Relaxed crystal structures

ZrOSe (P213), relaxed in r2SCANh:
{"group": "P2_13", "cell": {"a": 5.834}, "sites": [["Zr", "4a", 0.0781, 0.0781, 0.0781], ["O", "4a", 0.6501, 0.6501, 0.6501], ["Se", "4a", 0.3413, 0.3413, 0.3413]]}

Zr7GeO8Se8 (R3), relaxed in r2SCANh:
{"group": "R3", "cell": {"a": 8.457, "c": 19.593}, "sites": [["Zr", "3a", 0, 0, 0], ["Zr", "9b", 0.048, 0.2704, 0.2817], ["Zr", "9b", 0.0495, 0.4609, 0.4514], ["Ge", "3a", 0, 0, 0.4813], ["O", "3a", 0, 0, 0.2862], ["O", "3a", 0, 0, 0.7791], ["O", "9b", 0.069, 0.36, 0.1867], ["O", "9b", 0.1038, 0.3964, 0.6872], ["Se", "3a", 0, 0, 0.1312], ["Se", "3a", 0, 0, 0.608], ["Se", "9b", 0.0334, 0.7601, 0.9082], ["Se", "9b", 0.0481, 0.7849, 0.4108]]}

PbZr7O8Se8 (R3), no spin, relaxed in r2SCANh:
{"group": "R3", "cell": {"a": 8.483, "c": 19.769}, "sites": [["Zr", "3a", 0, 0, 0], ["Zr", "9b", 0.0459, 0.2685, 0.282], ["Zr", "9b", 0.0507, 0.4593, 0.4501], ["Pb", "3a", 0, 0, 0.491], ["O", "3a", 0, 0, 0.2869], ["O", "3a", 0, 0, 0.7825], ["O", "9b", 0.0689, 0.3646, 0.1877], ["O", "9b", 0.102, 0.403, 0.6871], ["Se", "3a", 0, 0, 0.1311], ["Se", "3a", 0, 0, 0.6247], ["Se", "9b", 0.0335, 0.7588, 0.9066], ["Se", "9b", 0.0535, 0.7745, 0.4049]]}

Zr8PoO8Se7 (R3), relaxed in r2SCANh:
{"group": "R3", "cell": {"a": 8.336, "c": 20.237}, "sites": [["Zr", "3a", 0, 0, 0], ["Zr", "3a", 0, 0, 0.4963], ["Zr", "9b", 0.052, 0.2721, 0.28], ["Zr", "9b", 0.0518, 0.4482, 0.4481], ["Po", "3a", 0, 0, 0.6392], ["O", "3a", 0, 0, 0.2856], ["O", "3a", 0, 0, 0.7899], ["O", "9b", 0.0976, 0.3983, 0.1849], ["O", "9b", 0.1003, 0.4066, 0.6863], ["Se", "3a", 0, 0, 0.1317], ["Se", "9b", 0.0418, 0.7681, 0.9034], ["Se", "9b", 0.0476, 0.7753, 0.4036]]}

Zr8O7Se9 (R3), no spin, relaxed in r2SCANh:
{"group": "R3", "cell": {"a": 8.449, "c": 20.483}, "sites": [["Zr", "3a", 0, 0, 0], ["Zr", "3a", 0, 0, 0.4905], ["Zr", "9b", 0.0606, 0.3259, 0.2774], ["Zr", "9b", 0.056, 0.4539, 0.4471], ["Se", "3a", 0, 0, 0.6266], ["Se", "3a", 0, 0, 0.2854], ["O", "3a", 0, 0, 0.7822], ["O", "9b", 0.1036, 0.4097, 0.1801], ["O", "9b", 0.1115, 0.4013, 0.6866], ["Se", "3a", 0, 0, 0.1282], ["Se", "9b", 0.0448, 0.7759, 0.9031], ["Se", "9b", 0.058, 0.7733, 0.4008]]}

ThZr7O8Se8 (R3), relaxed in r2SCANh:
{"group": "R3", "cell": {"a": 8.364, "c": 20.319}, "sites": [["Th", "3a", 0, 0, 0], ["Zr", "3a", 0, 0, 0.4978], ["Zr", "9b", 0.0521, 0.2744, 0.7804], ["Zr", "9b", 0.0528, 0.4568, 0.9457], ["O", "3a", 0, 0, 0.2889], ["O", "3a", 0, 0, 0.7848], ["O", "9b", 0.079, 0.3776, 0.6849], ["O", "9b", 0.1002, 0.4059, 0.1843], ["Se", "3a", 0, 0, 0.1371], ["Se", "3a", 0, 0, 0.6279], ["Se", "9b", 0.0369, 0.7609, 0.4028], ["Se", "9b", 0.0512, 0.6128, 0.5666]]}

Zr8O8TeSe7 (R3), relaxed in r2SCANh:
{"group": "R3", "cell": {"a": 8.311, "c": 20.228}, "sites": [["Zr", "3a", 0, 0, 0], ["Zr", "3a", 0, 0, 0.4971], ["Zr", "9b", 0.052, 0.4483, 0.448], ["Zr", "9b", 0.0552, 0.2749, 0.2805], ["O", "3a", 0, 0, 0.2858], ["O", "3a", 0, 0, 0.7889], ["O", "9b", 0.0984, 0.399, 0.1851], ["O", "9b", 0.1002, 0.405, 0.6863], ["Te", "3a", 0, 0, 0.6369], ["Se", "3a", 0, 0, 0.1317], ["Se", "9b", 0.0427, 0.7694, 0.9036], ["Se", "9b", 0.0468, 0.7744, 0.4037]]}

HfZr7O8Se8 (R3), relaxed in r2SCANh:
{"group": "R3", "cell": {"a": 8.242, "c": 20.197}, "sites": [["Hf", "3a", 0, 0, 0], ["Zr", "3a", 0, 0, 0.5003], ["Zr", "9b", 0.0515, 0.4484, 0.4483], ["Zr", "9b", 0.052, 0.4476, 0.9483], ["O", "3a", 0, 0, 0.2862], ["O", "3a", 0, 0, 0.7865], ["O", "9b", 0.1001, 0.3995, 0.1863], ["O", "9b", 0.1023, 0.4023, 0.6862], ["Se", "3a", 0, 0, 0.1315], ["Se", "3a", 0, 0, 0.6322], ["Se", "9b", 0.0443, 0.7724, 0.9046], ["Se", "9b", 0.0455, 0.7733, 0.4043]]}

Zr7TiO8Se8 (R3), relaxed in r2SCANh:
{"group": "R3", "cell": {"a": 8.185, "c": 20.155}, "sites": [["Zr", "3a", 0, 0, 0], ["Zr", "9b", 0.0489, 0.45, 0.9475], ["Zr", "9b", 0.0521, 0.4423, 0.448], ["Ti", "3a", 0, 0, 0.5008], ["O", "3a", 0, 0, 0.2857], ["O", "3a", 0, 0, 0.7838], ["O", "9b", 0.1002, 0.3969, 0.6856], ["O", "9b", 0.1132, 0.4151, 0.1858], ["Se", "3a", 0, 0, 0.1327], ["Se", "3a", 0, 0, 0.6289], ["Se", "9b", 0.0395, 0.7719, 0.4048], ["Se", "9b", 0.0484, 0.7775, 0.9033]]}

Zr8O7Se8S (R3), relaxed in r2SCANh:
{"group": "R3", "cell": {"a": 8.404, "c": 20.412}, "sites": [["Zr", "3a", 0, 0, 0], ["Zr", "3a", 0, 0, 0.4923], ["Zr", "9b", 0.0162, 0.4126, 0.9451], ["Zr", "9b", 0.0549, 0.4527, 0.4474], ["O", "3a", 0, 0, 0.7833], ["O", "9b", 0.1034, 0.4078, 0.1813], ["O", "9b", 0.1088, 0.4005, 0.6865], ["Se", "3a", 0, 0, 0.129], ["Se", "3a", 0, 0, 0.6276], ["Se", "9b", 0.0462, 0.7752, 0.9036], ["Se", "9b", 0.0512, 0.6115, 0.0682], ["S", "3a", 0, 0, 0.2861]]}

Zr7SnO8Se8 (R3), relaxed in r2SCANh:
{"group": "R3", "cell": {"a": 8.387, "c": 19.83}, "sites": [["Zr", "3a", 0, 0, 0], ["Zr", "9b", 0.0508, 0.4557, 0.4497], ["Zr", "9b", 0.0535, 0.274, 0.2814], ["Sn", "3a", 0, 0, 0.4914], ["O", "3a", 0, 0, 0.2863], ["O", "3a", 0, 0, 0.7823], ["O", "9b", 0.0821, 0.3787, 0.1864], ["O", "9b", 0.1021, 0.3996, 0.6866], ["Se", "3a", 0, 0, 0.1317], ["Se", "3a", 0, 0, 0.6219], ["Se", "9b", 0.0385, 0.7649, 0.9058], ["Se", "9b", 0.0488, 0.7761, 0.4062]]}
